Relaxed structures from a DFT study of these cases:
- Sn on In's site with added H near the interface of amorphous HfO2 on amorphous In2O3
- Sn on In's site near the interface of amorphous HfO2 on amorphous In2O3

They can include metastable forms and reference structures, such as a clean host or a free molecule. Learned potentials proposed many of the starting structures, and made any amorphous part.

A periodic cell (HHf40In51O158Sn), relaxed in r2SCAN:
251
Lattice="11 0 0 0 11 0 0 0 26.2338" pbc="T T T"
O 10.901 9.514 0.026
O 9.524 7.168 0.249
Hf 7.723 8.194 0.206
O 5.87 9.515 0.219
Hf 5.525 5.556 0.314
O 0.005 4.616 0.421
In 9.851 0.265 0.613
O 1.087 0.852 0.572
O 3.87 6.555 0.579
O 7.747 0.904 0.734
In 1.796 5.767 0.655
O 2.731 3.732 0.994
O 2.837 9.698 1.122
In 5.745 0.39 1.369
In 0.782 2.943 1.417
In 4.401 8.371 1.527
O 3.793 1.315 1.579
O 6.504 7.287 1.683
O 8.691 9.373 1.655
O 9.926 2.015 1.865
In 10.716 8.38 1.939
In 7.951 2.899 2.037
O 5.573 4.676 2.086
O 1.498 7.313 2.152
In 2.152 0.172 2.455
O 6.108 2.068 2.617
In 4.19 3.127 2.678
O 1.029 4.799 2.893
O 8.239 4.742 3.07
O 5.637 10.133 3.125
O 0.225 10.212 3.11
O 1.39 1.977 3.286
In 7.5 9.148 3.315
In 6.474 5.978 3.468
O 4.293 7.514 3.479
In 10.158 5.354 3.62
O 9.937 7.458 3.716
In 2.381 6.483 3.842
In 10.304 1.415 3.885
O 8.27 1.988 4.051
O 3.5 4.568 4.175
In 6.351 0.956 4.512
O 2.731 10.542 4.463
O 4.323 2.061 4.583
O 7.123 7.604 4.563
O 10.432 3.427 4.712
In 1.579 3.633 4.662
O 7.941 10.437 4.869
In 4.31 9.056 4.955
In 0.871 9.633 5.101
O 6.417 5.032 5.41
O 2.295 8.058 5.365
In 8.316 3.584 5.47
O 1.264 5.601 5.592
O 10.727 0.474 5.676
O 9.254 5.483 5.715
In 8.942 7.509 5.664
In 4.81 3.727 5.791
O 5.156 10.797 6.028
In 3.225 0.902 6.055
O 6.694 2.413 6.153
O 1.829 2.571 6.437
O 10.388 8.859 6.452
In 9.023 10.54 6.605
O 4.698 7.976 6.76
In 2.643 6.705 7.039
In 10.774 4.901 7.063
O 4.185 5.182 7.24
In 6.034 6.302 7.15
O 7.629 7.839 7.278
O 4.232 2.329 7.414
O 9.664 3.03 7.384
In 0.349 1.53 7.522
O 1.901 10.862 7.455
In 5.999 1.27 7.729
O 7.458 10.743 7.993
In 5.892 9.191 8.146
O 1.592 4.984 8.165
O 10.154 6.461 8.349
O 10.171 10.991 8.38
In 2.973 3.545 8.512
O 7.335 4.987 8.552
O 1.733 7.635 8.637
In 0.302 9.107 8.563
O 4.691 10.863 8.83
In 8.295 6.982 9.129
O 5.949 7.307 9.149
In 8.692 3.331 9.293
In 2.674 0.225 9.448
O 1.543 2.075 9.352
O 6.582 2.247 9.524
In 0.736 5.998 9.78
O 9.55 8.759 9.766
O 10.462 4.244 9.891
In 8.643 10.68 9.951
In 6.021 4.383 10.115
O 4.027 4.024 10.222
O 1.404 9.863 10.317
O 6.636 9.731 10.376
O 9.242 1.655 10.588
In 5.656 0.58 10.681
In 0.447 2.911 11.097
O 3.689 0.786 11.234
O 7.814 4.105 11.228
O 7.911 7.106 11.211
In 5.737 7.808 11.193
O 3.619 7.332 11.257
O 1.634 4.8 11.519
O 0.45 7.166 11.492
H 0.162 0.198 11.651
O 5.744 5.721 11.774
In 2.05 8.543 11.759
In 9.605 8.14 11.876
In 3.65 5.33 11.964
O 8.782 10.11 12.154
In 8.191 2.421 12.347
O 6.63 0.985 12.432
O 1.301 1.967 12.775
In 3.363 2.005 12.836
O 10.191 3.634 12.819
In 7.708 5.608 12.774
In 0.212 5.508 13.036
O 5.746 8.666 13.146
Sn 10.402 10.933 13.143
O 4.424 3.679 13.158
O 9.457 6.663 13.443
O 10.997 9.024 13.39
In 7.107 10.178 13.447
O 3.016 9.045 13.526
O 9.258 1.456 13.908
O 7.196 3.456 14.069
O 3.985 6.081 14.195
O 1.394 4.192 14.372
Hf 0.176 2.659 14.505
O 3.751 0.96 14.569
O 6.764 5.963 14.606
Hf 4.442 8.093 14.717
O 0.449 0.513 14.836
Hf 5.365 4.346 14.825
O 0.814 6.628 14.76
O 8.634 9.214 14.835
In 2.24 10.476 14.782
O 6.896 0.405 15.198
Hf 10.454 8.085 15.217
Hf 7.946 2.268 15.586
O 9.68 3.609 15.617
Hf 2.39 5.567 15.558
O 6.075 8.4 15.828
O 1.183 8.967 15.782
O 3.555 3.892 15.934
O 3.821 9.797 16.09
Hf 4.917 0.645 16.228
O 5.897 2.665 16.226
O 9.257 6.562 16.303
O 3.311 7.245 16.349
Hf 7.15 6.879 16.429
O 0.957 2.314 16.508
O 9.158 0.911 16.563
Hf 8.101 10.153 16.572
O 5.669 5.416 16.721
O 10.087 9.532 16.997
Hf 9.403 4.753 17.253
O 8.015 3.275 17.439
O 1.68 5.065 17.38
Hf 2.285 8.602 17.41
Hf 0.057 0.768 17.456
O 6.23 10.728 17.498
O 3.658 1.211 17.642
Hf 2.55 3.145 17.635
O 7.839 8.415 17.753
O 1.527 10.467 17.949
Hf 6.226 4.042 17.999
O 0.66 7.535 18.12
O 7.649 5.65 18.235
O 4.379 3.487 18.544
O 10.584 4.473 18.786
O 8.456 10.435 18.84
Hf 9.954 8.652 18.858
O 10.072 1.589 19.047
O 1.479 1.728 18.958
O 3.195 9.088 19.231
Hf 6.559 9.701 19.155
Hf 2.925 0.2 19.405
Hf 1.191 5.863 19.365
O 5.832 7.864 19.388
O 2.12 3.937 19.64
O 3.128 6.314 19.562
O 9.05 7.221 19.906
O 4.972 10.777 19.921
Hf 0.235 2.973 20.144
O 6.124 4.502 20.077
Hf 7.145 6.426 20.207
O 10.497 9.947 20.273
Hf 8.929 0.637 20.451
Hf 4.079 3.705 20.52
Hf 4.023 7.686 20.529
O 7.202 1.833 20.599
O 0.49 7.475 20.635
O 3.654 1.746 20.798
O 7.186 10.271 21.075
O 0.284 4.959 21.181
O 1.927 10.783 21.225
O 9.582 2.521 21.342
O 8.424 5.166 21.297
O 5.486 6.673 21.529
Hf 5.628 0.812 21.558
Hf 7.447 3.52 21.838
Hf 9.891 6.569 21.846
Hf 0.858 9.129 21.756
O 1.092 2.513 22.002
O 3.2 4.762 21.98
O 7.808 7.629 21.989
O 2.779 8.075 22.06
O 5.372 2.888 22.151
O 9.326 0.158 22.387
O 10.02 8.56 22.649
O 4.257 10.951 22.731
Hf 2.476 1.097 22.836
Hf 8.053 9.588 22.892
Hf 1.318 4.488 23.029
O 6.473 4.803 23.216
O 0.634 6.492 23.225
Hf 10.24 1.826 23.289
Hf 6.525 6.819 23.392
O 6.787 0.346 23.511
O 8.213 2.789 23.502
Hf 4.445 4.432 23.617
O 6.18 8.851 23.644
O 0.816 0.628 23.818
O 3.003 2.853 23.822
O 1.168 9.061 23.84
O 9.179 6.322 23.89
O 10.749 3.702 24.009
O 4.596 6.46 24.017
Hf 2.643 7.335 24.036
O 2.514 5.261 24.498
Hf 5.047 10.328 24.54
Hf 10.486 7.904 24.698
O 8.607 9.063 24.808
O 3.148 0.458 24.871
O 3.543 8.946 24.899
O 9.376 1.151 25.016
Hf 7.451 1.808 25.108
In 9.414 4.816 25.354
O 6.899 6.592 25.448
O 4.979 3.932 25.518
O 5.498 1.175 25.568
O 1.294 7.395 25.627
Hf 1.818 10.102 25.586
In 3.553 2.276 25.878
O 7.875 3.617 26.181

A periodic cell (HHf40In51O158Sn), relaxed in r2SCAN:
251
Lattice="11 0 0 0 11 0 0 0 26.2338" pbc="T T T"
O 10.925 9.532 0.03
Hf 5.445 5.61 0.222
O 9.522 7.195 0.245
Hf 7.707 8.248 0.18
O 5.9 9.557 0.199
O 10.956 4.648 0.482
In 9.835 0.257 0.61
O 1.104 0.877 0.556
O 3.815 6.633 0.581
O 7.744 0.927 0.736
In 1.752 5.802 0.764
O 2.716 3.769 0.973
O 2.85 9.732 1.134
In 5.741 0.428 1.348
In 0.784 2.936 1.366
O 3.794 1.357 1.556
In 4.414 8.421 1.56
O 8.69 9.406 1.638
O 6.502 7.406 1.733
O 9.937 2.019 1.835
In 10.675 8.395 1.928
In 7.962 2.9 2.009
O 5.529 4.736 2.009
O 1.468 7.385 2.222
In 2.171 0.206 2.449
O 6.105 2.109 2.609
In 4.184 3.164 2.652
O 1.064 4.859 2.899
O 8.207 4.726 3.085
O 5.573 10.118 3.061
O 0.208 10.249 3.078
In 7.424 9.088 3.245
O 1.402 2.009 3.259
In 6.432 5.97 3.434
O 4.259 7.51 3.495
In 10.147 5.337 3.573
O 9.823 7.42 3.646
In 10.323 1.412 3.84
In 2.365 6.497 3.884
O 8.287 1.962 4.023
O 3.507 4.573 4.169
O 2.72 10.543 4.447
In 6.344 0.954 4.466
O 4.301 2.049 4.547
O 10.438 3.431 4.641
O 7.022 7.599 4.575
In 1.58 3.645 4.662
O 7.899 10.406 4.771
In 4.298 9.052 4.952
In 0.865 9.629 5.035
In 8.328 3.566 5.432
O 6.426 5.013 5.382
O 2.266 8.075 5.408
O 10.747 0.463 5.639
O 1.278 5.595 5.633
In 8.858 7.452 5.595
O 9.276 5.45 5.747
In 4.821 3.706 5.755
In 3.222 0.895 6.044
O 5.155 10.785 5.974
O 6.702 2.389 6.115
O 10.313 8.822 6.292
O 1.809 2.587 6.454
In 9.001 10.557 6.479
O 4.677 7.95 6.744
In 10.79 4.878 7.111
In 6.024 6.264 7.118
In 2.676 6.74 7.085
O 4.18 5.161 7.205
O 9.692 2.969 7.34
O 7.636 7.779 7.286
O 4.246 2.318 7.356
In 0.36 1.442 7.518
O 1.947 10.862 7.474
In 5.976 1.212 7.668
O 7.472 10.719 7.886
In 5.896 9.15 8.117
O 1.636 5.053 8.193
O 10.233 6.6 8.308
In 0.041 8.789 8.346
O 10.198 10.816 8.294
In 2.944 3.499 8.428
O 7.364 4.934 8.537
O 1.772 7.766 8.711
O 4.679 10.81 8.774
In 8.284 6.892 9.129
O 5.891 7.228 9.086
In 8.674 3.245 9.243
O 1.542 2.012 9.306
O 6.583 2.18 9.449
In 2.662 0.099 9.488
O 10.442 4.273 9.724
In 0.78 6.023 9.808
O 9.539 8.697 9.827
In 8.636 10.6 9.833
O 4.008 3.927 10.144
In 6.016 4.255 10.069
O 6.652 9.652 10.203
O 9.208 1.55 10.468
In 5.74 0.507 10.64
O 1.509 10.045 10.94
In 0.51 2.985 10.959
In 5.722 7.718 11.096
O 3.795 0.73 11.166
O 7.798 3.967 11.222
O 7.876 7.022 11.176
O 3.588 7.22 11.341
O 1.605 4.782 11.471
O 0.38 7.074 11.532
O 5.706 5.623 11.666
In 3.638 5.151 11.905
In 9.543 8.061 11.95
In 2.011 8.33 12.009
O 8.504 9.944 12.122
In 8.307 2.303 12.332
Sn 0.26 0.04 12.371
O 6.65 0.952 12.438
O 1.445 1.881 12.489
H 9.157 10.535 12.543
O 10.259 3.477 12.687
In 3.502 1.825 12.843
In 7.588 5.496 12.762
O 5.741 8.663 12.958
O 4.517 3.528 13.098
In 0.126 5.402 13.066
O 10.978 8.993 13.328
O 9.343 6.493 13.403
In 6.978 10.161 13.598
O 3.105 8.856 13.687
O 9.204 1.575 14.053
O 3.793 5.804 14.069
O 7.227 3.659 14.164
O 1.315 4.093 14.33
O 0.75 0.484 14.415
O 6.359 6.215 14.392
Hf 4.62 7.687 14.422
Hf 0.121 2.489 14.474
O 3.98 0.782 14.555
Hf 5.287 4.292 14.819
O 0.725 6.6 14.764
O 8.475 9.044 14.945
In 2.407 10.381 14.883
Hf 10.461 8.162 15.207
O 6.936 0.425 15.271
Hf 2.285 5.513 15.527
Hf 8.005 2.306 15.579
O 9.787 3.614 15.67
O 5.868 8.459 15.707
O 1.181 9.005 15.847
O 3.504 3.831 15.911
O 5.889 2.684 16.242
O 9.189 6.577 16.223
O 3.301 7.212 16.185
Hf 7.137 7.018 16.322
Hf 4.96 0.672 16.362
O 1.002 2.126 16.471
O 9.254 0.913 16.604
O 5.743 5.446 16.616
O 3.684 10.007 16.56
Hf 8.152 10.181 16.633
O 10.036 9.369 17.035
Hf 9.413 4.811 17.239
O 8.043 3.33 17.442
O 1.655 5.019 17.374
Hf 2.422 8.583 17.393
Hf 0.064 0.763 17.601
Hf 2.548 3.108 17.637
O 6.347 10.892 17.602
O 7.521 8.474 17.672
O 3.671 1.308 17.758
Hf 6.25 4.11 17.962
O 0.761 7.468 18.118
O 7.635 5.737 18.203
O 1.332 10.298 18.225
O 4.368 3.639 18.497
O 10.574 4.508 18.801
O 8.569 10.338 18.893
O 1.448 1.705 18.988
Hf 10.255 8.705 18.993
O 10.033 1.646 19.095
Hf 6.597 9.706 19.18
Hf 1.232 5.854 19.346
O 3.215 9.021 19.297
Hf 2.926 0.158 19.423
O 5.828 7.903 19.52
O 2.115 3.912 19.636
O 3.186 6.248 19.6
O 9.097 7.33 19.851
O 4.972 10.775 19.922
O 6.173 4.528 20.05
Hf 0.221 3.012 20.16
Hf 7.189 6.463 20.173
O 10.555 10.049 20.442
Hf 8.936 0.636 20.493
Hf 4.092 3.755 20.481
O 7.223 1.855 20.606
O 0.515 7.58 20.615
Hf 4.04 7.639 20.599
O 3.679 1.776 20.772
O 7.2 10.312 21.086
O 0.307 5.023 21.174
O 8.451 5.224 21.291
O 2.009 10.783 21.267
O 9.585 2.568 21.373
Hf 5.62 0.855 21.52
O 5.527 6.613 21.592
Hf 7.481 3.551 21.823
Hf 9.903 6.638 21.844
Hf 0.919 9.168 21.845
O 1.095 2.551 22.014
O 3.209 4.781 21.964
O 7.844 7.679 21.964
O 5.39 2.941 22.115
O 2.809 8.046 22.143
O 9.299 0.217 22.439
O 10.048 8.603 22.689
O 4.291 10.995 22.736
Hf 2.502 1.137 22.836
Hf 8.06 9.623 22.911
Hf 1.325 4.535 23.023
O 0.596 6.521 23.242
Hf 10.257 1.865 23.305
O 6.533 4.79 23.258
Hf 6.627 6.801 23.397
O 6.808 0.349 23.538
O 8.228 2.802 23.497
Hf 4.478 4.454 23.573
O 6.216 8.837 23.672
O 0.832 0.627 23.787
O 3.036 2.881 23.81
O 9.114 6.364 23.876
O 1.206 9.059 23.905
O 10.767 3.746 24.033
O 4.685 6.446 24.134
Hf 2.691 7.345 24.125
O 2.547 5.282 24.458
Hf 5.079 10.352 24.533
Hf 10.498 7.926 24.72
O 8.638 9.119 24.827
O 3.163 0.488 24.861
O 3.577 8.976 24.94
O 9.404 1.194 25.038
Hf 7.467 1.829 25.096
In 9.402 4.858 25.358
O 4.974 3.942 25.49
O 6.931 6.601 25.494
O 5.506 1.208 25.558
Hf 1.842 10.151 25.604
O 1.282 7.354 25.657
In 3.567 2.314 25.856
O 7.892 3.625 26.171

A periodic cell (HHf40In51O158Sn, charge +2), relaxed in r2SCAN:
251
Lattice="11 0 0 0 11 0 0 0 26.2338" pbc="T T T"
Hf 7.71 8.136 0.218
Hf 5.657 5.437 0.323
O 9.521 7.176 0.285
O 5.803 9.465 0.296
O 10.947 4.586 0.413
In 1.814 5.664 0.502
O 3.934 6.386 0.493
O 1.02 0.854 0.578
In 9.796 0.239 0.671
O 7.688 0.908 0.767
O 2.681 3.677 0.994
O 2.741 9.698 1.113
In 4.22 8.264 1.304
In 5.682 0.347 1.414
In 0.713 2.914 1.403
O 3.741 1.287 1.606
O 6.542 7.124 1.597
O 8.655 9.391 1.641
O 9.858 2.01 1.93
In 10.751 8.322 1.852
In 7.873 2.883 2.046
O 1.55 7.225 2.011
O 5.589 4.587 2.115
In 2.082 0.171 2.453
O 6.068 2.013 2.67
In 4.177 3.08 2.686
O 0.951 4.741 2.893
O 0.192 10.161 3.042
O 8.169 4.707 3.174
O 1.303 1.96 3.304
O 4.303 7.479 3.335
In 7.488 9.273 3.305
O 5.6 10.208 3.274
In 6.3 6.058 3.448
In 10.11 5.377 3.568
In 2.368 6.435 3.722
O 10.033 7.483 3.699
In 10.243 1.498 3.971
O 8.213 2.02 4.109
O 3.486 4.543 4.135
O 7.112 7.662 4.451
O 2.66 10.581 4.504
In 6.311 0.977 4.605
In 1.578 3.61 4.621
O 4.308 2.038 4.656
In 4.242 9.073 4.787
O 10.4 3.488 4.889
In 0.768 9.58 4.999
O 7.896 10.463 4.953
O 2.25 8.057 5.188
In 8.117 3.763 5.301
O 6.308 5.113 5.398
O 1.291 5.62 5.511
In 8.896 7.596 5.564
O 10.705 0.479 5.708
O 9.178 5.576 5.668
In 4.746 3.742 5.822
In 3.191 0.893 6.124
O 6.656 2.489 6.223
O 5.088 10.727 6.155
O 1.83 2.584 6.419
O 10.348 8.888 6.463
O 4.588 7.954 6.614
In 8.982 10.568 6.679
In 10.768 4.864 6.817
In 2.608 6.759 6.896
O 4.115 5.232 7.211
In 5.963 6.379 7.173
O 7.567 7.95 7.15
In 0.317 1.629 7.527
O 4.188 2.349 7.492
O 1.879 10.914 7.618
O 9.81 3.167 7.659
In 5.7 9.406 7.826
In 6.033 1.468 7.925
O 1.495 5.03 8.09
O 7.403 10.823 8.097
O 10.117 0.13 8.417
O 1.577 7.74 8.421
In 2.949 3.669 8.53
O 9.822 6.034 8.472
In 0.422 9.426 8.533
O 7.205 5.207 8.602
O 4.718 10.974 9.032
In 8.184 7.271 9.052
O 5.943 7.745 9.092
O 1.515 2.166 9.339
In 9.012 4.032 9.392
In 0.634 6.204 9.533
In 2.727 0.395 9.567
O 6.476 2.344 9.739
O 9.627 8.85 9.66
In 8.611 10.88 10.012
O 4.057 4.342 10.097
In 6.077 4.396 10.183
O 10.719 4.555 10.539
O 1.431 10.002 10.457
O 9.341 1.887 10.567
In 5.5 0.867 10.932
O 6.663 10.063 10.895
In 0.379 2.63 11.081
O 7.946 7.342 11.167
O 3.613 7.366 11.217
In 5.697 7.999 11.154
O 7.955 4.3 11.276
O 3.508 1.171 11.41
O 0.631 7.045 11.408
H 0.98 0.153 11.676
O 5.807 5.887 11.696
In 9.778 8.2 11.706
In 2.076 8.556 11.841
O 2 4.093 11.917
In 3.752 5.372 11.959
O 9.003 10.22 12.129
O 0.668 0.827 12.342
In 8.344 2.561 12.384
O 6.723 1.254 12.533
In 0.276 5.253 12.662
In 7.683 5.875 12.722
O 10.393 3.379 12.936
In 3.067 2.44 13.09
O 4.686 3.69 13.097
O 5.857 8.623 13.195
O 0.219 8.982 13.181
In 7.066 10.3 13.163
O 9.602 6.674 13.281
O 3.139 9.004 13.555
Sn 10.242 10.708 13.635
O 9.254 1.433 14.016
O 7.338 3.519 14.148
O 4.057 6.031 14.163
O 1.675 3.595 14.412
O 0.912 6.231 14.463
O 3.643 1.011 14.562
O 6.82 6.033 14.595
Hf 4.552 8.046 14.742
Hf 0.068 2.555 14.788
Hf 5.5 4.33 14.806
O 9.08 9.351 14.801
In 2.275 10.396 14.796
O 0.507 0.461 15.025
Hf 10.557 7.687 14.951
O 6.955 0.29 15.143
Hf 2.496 5.415 15.503
Hf 7.909 2.204 15.603
O 9.684 3.634 15.68
O 1.105 8.737 15.666
O 3.688 3.849 15.948
O 6.198 8.398 15.856
O 3.872 9.721 16.046
Hf 4.93 0.612 16.173
O 5.92 2.588 16.198
O 9.331 6.503 16.215
O 3.312 7.154 16.291
Hf 7.214 6.859 16.466
O 9.191 0.941 16.58
Hf 8.198 10.144 16.601
O 0.886 2.306 16.694
O 5.748 5.396 16.715
Hf 9.389 4.721 17.331
O 1.721 5.004 17.317
Hf 2.268 8.519 17.348
O 10.195 9.753 17.25
O 8.011 3.233 17.474
O 6.256 10.697 17.454
Hf 0.057 0.659 17.593
O 3.702 1.177 17.616
Hf 2.577 3.066 17.649
O 8.022 8.384 17.707
O 1.688 10.439 17.783
Hf 6.239 4.016 18.02
O 0.675 7.455 18.09
O 7.698 5.634 18.254
O 4.409 3.434 18.554
O 10.612 4.437 18.8
Hf 10.029 8.591 18.899
O 8.379 10.472 18.875
O 1.496 1.602 19.045
O 10.052 1.576 19.115
Hf 6.541 9.695 19.145
O 3.188 9.005 19.162
Hf 1.22 5.8 19.346
O 5.873 7.822 19.315
Hf 2.95 0.125 19.379
O 2.127 3.862 19.605
O 3.155 6.23 19.552
O 9.025 7.217 19.949
O 4.965 10.722 19.923
O 6.138 4.478 20.08
Hf 0.241 2.917 20.173
Hf 7.149 6.407 20.237
O 10.534 9.948 20.261
Hf 8.893 0.623 20.487
Hf 4.099 3.661 20.526
Hf 4.026 7.649 20.479
O 7.188 1.818 20.638
O 0.471 7.453 20.568
O 3.688 1.698 20.794
O 7.149 10.24 21.105
O 0.308 4.916 21.169
O 1.967 10.722 21.22
O 8.442 5.129 21.302
O 9.57 2.501 21.4
O 5.478 6.673 21.486
Hf 5.615 0.785 21.571
Hf 0.87 9.088 21.736
Hf 9.903 6.53 21.841
Hf 7.456 3.502 21.874
O 1.094 2.459 22.005
O 3.192 4.712 21.971
O 7.791 7.586 22.031
O 2.784 8.053 22.008
O 5.368 2.867 22.174
O 9.307 0.122 22.417
O 10.016 8.523 22.63
Hf 2.469 1.057 22.829
O 4.253 10.919 22.751
Hf 8.042 9.551 22.904
Hf 1.325 4.443 23.013
O 0.695 6.482 23.147
O 6.452 4.808 23.198
Hf 10.225 1.782 23.329
Hf 6.438 6.83 23.38
O 6.774 0.351 23.553
O 8.211 2.826 23.578
Hf 4.436 4.394 23.614
O 6.151 8.855 23.666
O 0.809 0.591 23.841
O 2.987 2.821 23.812
O 1.168 9.043 23.812
O 9.277 6.27 23.906
O 4.525 6.444 23.922
O 10.773 3.653 24.013
Hf 2.612 7.313 23.989
O 2.487 5.224 24.512
Hf 5.015 10.312 24.562
Hf 10.467 7.877 24.683
O 8.585 9.011 24.804
O 3.128 0.438 24.872
O 3.513 8.904 24.948
O 9.341 1.145 25.066
Hf 7.402 1.773 25.124
In 9.378 4.719 25.308
O 6.907 6.561 25.382
O 4.98 3.864 25.498
Hf 1.754 10.114 25.546
O 5.459 1.125 25.614
O 1.262 7.357 25.589
In 3.523 2.252 25.878
O 7.765 3.664 26.225
O 10.865 9.51 26.231

A periodic cell (HHf40In51O158Sn), relaxed in r2SCAN:
251
Lattice="11 0 0 0 11 0 0 0 26.2338" pbc="T T T"
O 10.919 9.528 0.02
Hf 7.727 8.226 0.192
O 5.886 9.542 0.198
Hf 5.459 5.591 0.252
O 9.53 7.199 0.253
O 10.983 4.638 0.437
In 9.851 0.269 0.599
O 1.101 0.873 0.557
O 3.833 6.611 0.602
O 7.748 0.924 0.725
In 1.764 5.801 0.723
O 2.724 3.76 0.982
O 2.848 9.719 1.114
In 5.746 0.42 1.345
In 0.785 2.949 1.391
O 3.796 1.345 1.561
In 4.421 8.417 1.554
O 8.696 9.418 1.639
O 6.515 7.386 1.729
O 9.935 2.026 1.841
In 10.688 8.411 1.938
In 7.959 2.904 2.011
O 5.553 4.729 2.038
O 1.466 7.364 2.203
In 2.161 0.193 2.437
O 6.107 2.105 2.599
In 4.187 3.166 2.651
O 1.036 4.841 2.887
O 8.209 4.726 3.109
O 5.622 10.144 3.083
O 0.218 10.245 3.112
O 1.399 2.001 3.276
In 7.471 9.118 3.274
In 6.439 5.995 3.453
O 4.278 7.533 3.5
In 10.145 5.366 3.594
O 9.82 7.452 3.661
In 10.316 1.414 3.855
In 2.376 6.515 3.871
O 8.28 1.966 4.024
O 3.498 4.593 4.169
O 2.743 10.551 4.434
In 6.357 0.962 4.473
O 4.32 2.09 4.549
O 7.036 7.625 4.587
O 10.425 3.441 4.665
In 1.57 3.661 4.657
O 7.923 10.41 4.838
In 4.324 9.068 4.976
In 0.889 9.668 5.097
In 8.317 3.594 5.42
O 6.416 5.044 5.403
O 2.292 8.089 5.403
O 1.262 5.623 5.609
In 8.869 7.498 5.627
O 10.722 0.484 5.666
O 9.263 5.487 5.738
In 4.814 3.737 5.773
In 3.229 0.939 6.002
O 5.162 10.83 5.983
O 6.703 2.417 6.124
O 1.815 2.607 6.444
O 10.341 8.841 6.362
In 9.006 10.558 6.563
O 4.697 7.987 6.788
In 10.777 4.916 7.092
In 2.663 6.739 7.069
O 4.18 5.184 7.229
In 6.026 6.293 7.153
O 7.628 7.807 7.311
O 4.238 2.329 7.392
O 9.685 3.018 7.367
O 1.942 10.893 7.393
In 0.345 1.498 7.514
In 6 1.248 7.684
O 7.469 10.733 7.981
O 1.613 5.03 8.175
In 5.92 9.153 8.196
O 10.209 6.57 8.354
In 0.085 8.845 8.44
O 10.204 10.882 8.357
In 2.958 3.536 8.477
O 7.351 4.968 8.552
O 1.764 7.711 8.68
O 4.705 10.838 8.791
In 8.274 6.924 9.165
O 5.921 7.251 9.175
O 1.533 2.042 9.335
In 8.685 3.297 9.272
In 2.705 0.207 9.352
O 6.575 2.22 9.488
O 10.465 4.253 9.826
In 0.779 5.989 9.817
O 9.488 8.719 9.803
In 8.635 10.653 9.944
In 6.008 4.348 10.106
O 4.006 4.007 10.197
O 6.607 9.692 10.348
O 1.389 9.863 10.406
O 9.266 1.628 10.546
In 5.656 0.56 10.66
H 0.802 10.489 10.9
In 0.437 2.908 11.073
O 3.671 0.755 11.171
O 7.804 4.054 11.21
O 7.876 7.061 11.234
In 5.702 7.774 11.223
O 3.551 7.318 11.309
O 1.615 4.789 11.515
O 0.386 7.145 11.494
O 5.716 5.682 11.763
In 9.539 8.117 11.942
In 3.636 5.288 11.972
In 1.964 8.438 11.976
O 8.781 10.098 12.131
In 8.217 2.378 12.345
O 6.629 0.966 12.408
O 1.317 1.945 12.744
In 3.382 1.949 12.815
O 10.192 3.591 12.778
In 7.683 5.54 12.783
Sn 10.581 0.008 12.914
In 0.178 5.463 13.054
O 4.414 3.644 13.155
O 5.754 8.657 13.16
O 10.99 8.986 13.388
In 7.146 10.165 13.447
O 9.425 6.594 13.45
O 3.042 9.072 13.59
O 9.265 1.441 13.92
O 7.201 3.479 14.051
O 3.97 6.062 14.189
O 1.373 4.169 14.371
Hf 0.162 2.614 14.512
O 3.781 0.937 14.561
O 6.723 5.985 14.588
O 0.828 6.629 14.721
Hf 4.462 8.072 14.746
Hf 5.355 4.337 14.824
In 2.236 10.492 14.85
O 0.454 0.513 14.889
O 8.583 9.099 14.874
O 6.909 0.386 15.187
Hf 10.463 8.09 15.218
Hf 2.378 5.553 15.548
Hf 7.965 2.254 15.56
O 9.686 3.605 15.598
O 1.198 8.934 15.798
O 3.554 3.887 15.93
O 6.059 8.387 15.881
O 3.828 9.789 16.128
Hf 4.933 0.638 16.228
O 5.907 2.655 16.207
O 9.288 6.541 16.306
Hf 7.18 6.873 16.409
O 3.315 7.222 16.354
O 0.948 2.341 16.523
O 9.153 0.904 16.57
Hf 8.109 10.14 16.566
O 5.693 5.405 16.712
O 10.098 9.533 16.986
Hf 9.422 4.736 17.251
Hf 0.068 0.754 17.422
O 8.028 3.265 17.423
O 1.678 5.065 17.379
Hf 2.304 8.583 17.426
O 6.249 10.726 17.495
O 3.665 1.213 17.632
Hf 2.555 3.141 17.634
O 7.854 8.4 17.766
O 1.548 10.46 17.932
Hf 6.245 4.033 17.988
O 0.666 7.533 18.144
O 7.665 5.642 18.227
O 4.393 3.487 18.535
O 10.593 4.46 18.795
Hf 9.948 8.645 18.845
O 8.465 10.421 18.838
O 10.09 1.57 19.036
O 1.495 1.716 18.954
Hf 6.565 9.693 19.15
O 3.196 9.072 19.259
Hf 2.932 0.192 19.397
Hf 1.199 5.855 19.373
O 5.839 7.857 19.413
O 2.13 3.928 19.637
O 3.142 6.3 19.569
O 9.082 7.194 19.902
O 4.981 10.783 19.901
Hf 0.247 2.957 20.134
O 6.141 4.5 20.069
Hf 7.162 6.419 20.2
O 10.506 9.922 20.269
Hf 8.941 0.63 20.437
Hf 4.091 3.702 20.508
O 7.215 1.827 20.586
Hf 4.035 7.663 20.552
O 0.523 7.452 20.669
O 3.661 1.742 20.794
O 7.188 10.267 21.067
O 0.296 4.948 21.187
O 1.937 10.773 21.222
O 9.592 2.515 21.331
O 8.43 5.164 21.306
Hf 5.636 0.809 21.54
O 5.505 6.651 21.559
Hf 7.46 3.51 21.827
Hf 9.903 6.564 21.848
Hf 0.871 9.118 21.757
O 1.097 2.501 22.001
O 3.214 4.761 21.97
O 7.824 7.634 21.972
O 5.385 2.886 22.137
O 2.798 8.046 22.09
O 9.34 0.151 22.372
O 10.033 8.554 22.652
O 4.271 10.939 22.714
Hf 2.49 1.089 22.823
Hf 8.064 9.585 22.88
Hf 1.328 4.481 23.027
O 6.496 4.782 23.232
Hf 10.255 1.813 23.276
O 0.601 6.466 23.262
Hf 6.586 6.795 23.402
O 6.799 0.337 23.497
O 8.235 2.781 23.488
Hf 4.459 4.429 23.598
O 6.205 8.83 23.652
O 0.831 0.611 23.81
O 3.011 2.852 23.808
O 1.182 9.041 23.846
O 9.125 6.329 23.888
O 10.765 3.686 24.017
O 4.651 6.437 24.096
Hf 2.665 7.326 24.066
O 2.538 5.26 24.473
Hf 5.065 10.324 24.526
Hf 10.494 7.903 24.702
O 8.627 9.079 24.802
O 3.164 0.459 24.855
O 3.559 8.949 24.902
O 9.383 1.136 24.999
Hf 7.461 1.806 25.089
In 9.418 4.805 25.329
O 5.505 1.185 25.543
O 4.968 3.928 25.51
O 6.91 6.6 25.486
O 1.3 7.386 25.641
Hf 1.83 10.111 25.572
In 3.547 2.284 25.86
O 7.895 3.605 26.161
